Relaxed structures: InP/In0.375Ga0.625As0.9375P0.0625 on In0.375Ga0.625As(001)

Each layer is strained to the substrate's lattice, and an alloy is one quasirandom cell.

Bulk In0.375Ga0.625As0.9375P0.0625, strained in its (001) plane (15 As, 10 Ga, 6 In and 1 P atoms), relaxed in r2SCAN+rVV10:
32
Lattice="8.2222 0 0 0 8.2222 0 0 0 11.5843" pbc="T T T"
In -0.001 0.049 0.772
In 4.112 0.041 0.778
In 0.006 4.068 0.755
Ga 4.105 4.07 0.767
As 2.157 4.093 2.255
As 6.065 4.093 2.256
As 2.055 0.007 2.371
As 6.167 0.006 2.372
Ga 2.087 2.085 3.669
Ga 6.13 2.078 3.68
Ga 2.087 6.128 3.681
Ga 6.13 6.134 3.693
As 0.003 2.147 4.973
As 0.004 6.069 5.029
As 4.101 2.051 5.08
As 4.101 6.175 5.136
In 0.042 0.032 6.506
Ga 4.066 0.042 6.513
Ga 0.003 4.073 6.454
Ga 4.108 4.078 6.467
As 2.056 4.023 7.832
As 6.167 4.022 7.827
P 2.166 0.101 7.936
As 6.058 0.093 7.935
Ga 2.097 2.051 9.313
Ga 6.133 2.092 9.348
In 2.1 6.181 9.322
In 6.128 6.134 9.361
As 0.01 2.051 10.664
As 4.107 2.154 10.787
As 0.013 6.179 10.847
As 4.102 6.067 10.97

A superlattice of the two layers (23 As, 15 Ga, 33 In and 25 P atoms), relaxed in r2SCAN:
96
Lattice="8.2222 0 0 0 8.2222 0 0 0 35.268" pbc="T T T"
In 0 8.211 0.709
In 4.114 8.211 0.75
In 0 4.117 0.755
In 4.113 4.116 0.761
P 2.054 4.115 2.244
P 6.17 4.115 2.245
P 2.046 8.216 2.223
P 6.178 8.216 2.225
In 2.052 2.05 3.722
In 6.17 2.05 3.723
In 2.052 6.17 3.73
In 6.17 6.17 3.731
P 0 2.054 5.216
P 4.111 2.053 5.211
P 0 6.169 5.222
P 4.111 6.17 5.216
In 0 0.002 6.708
In 4.111 0.002 6.706
In 0 4.111 6.707
In 4.111 4.111 6.704
P 2.055 0.002 8.195
P 6.167 0.002 8.195
P 2.054 4.112 8.197
P 6.167 4.112 8.198
In 2.052 2.054 9.686
In 6.169 2.054 9.686
In 2.052 6.171 9.686
In 6.169 6.171 9.686
P 0 2.048 11.182
P 4.11 2.054 11.169
P 0 6.179 11.183
P 4.11 6.173 11.169
In 4.11 4.113 12.647
In 0 0.004 12.695
In 4.109 0.003 12.662
In 0 4.113 12.656
P 2.058 4.114 14.136
P 6.162 4.114 14.134
P 2.074 0.003 14.177
P 6.146 0.003 14.174
In 2.077 2.078 15.646
In 6.142 2.077 15.643
In 2.078 6.15 15.646
In 6.141 6.15 15.643
P 8.219 2.058 17.1
P 8.219 6.17 17.09
P 4.112 2.157 17.187
P 4.112 6.071 17.177
Ga 4.113 4.118 18.552
In 8.215 4.12 18.574
In 4.11 8.219 18.57
In 8.22 8.219 18.576
As 2.163 4.125 20.042
As 6.054 4.123 20.064
As 2.057 8.207 20.164
As 6.162 8.206 20.168
Ga 2.089 2.088 21.435
Ga 6.126 2.076 21.453
Ga 2.091 6.13 21.493
Ga 6.126 6.14 21.51
As 0.004 2.147 22.748
As 0.005 6.07 22.832
As 4.099 2.05 22.858
As 4.099 6.176 22.944
Ga 0.003 4.067 24.24
In 0.041 0.036 24.295
Ga 4.064 0.047 24.305
Ga 4.107 4.072 24.255
As 2.056 4.02 25.617
As 6.166 4.018 25.612
P 2.166 0.099 25.725
As 6.057 0.092 25.725
Ga 2.098 2.05 27.093
Ga 6.132 2.092 27.132
In 2.103 6.176 27.11
In 6.126 6.129 27.151
As 0.012 2.05 28.435
As 4.105 2.159 28.569
As 0.015 6.177 28.631
As 4.101 6.055 28.766
In 4.113 0.046 30.134
In 0.001 0.058 30.129
In 0.013 4.058 30.112
Ga 4.103 4.057 30.157
As 2.139 4.075 31.641
As 6.088 4.075 31.621
As 2.057 0.018 31.722
As 6.169 0.018 31.721
Ga 2.071 6.141 33.022
Ga 6.153 6.137 33.016
Ga 2.07 2.066 33.072
Ga 6.153 2.069 33.065
As 4.114 2.058 34.442
As 8.221 2.074 34.41
As -0.001 6.141 34.372
As 4.114 6.157 34.405
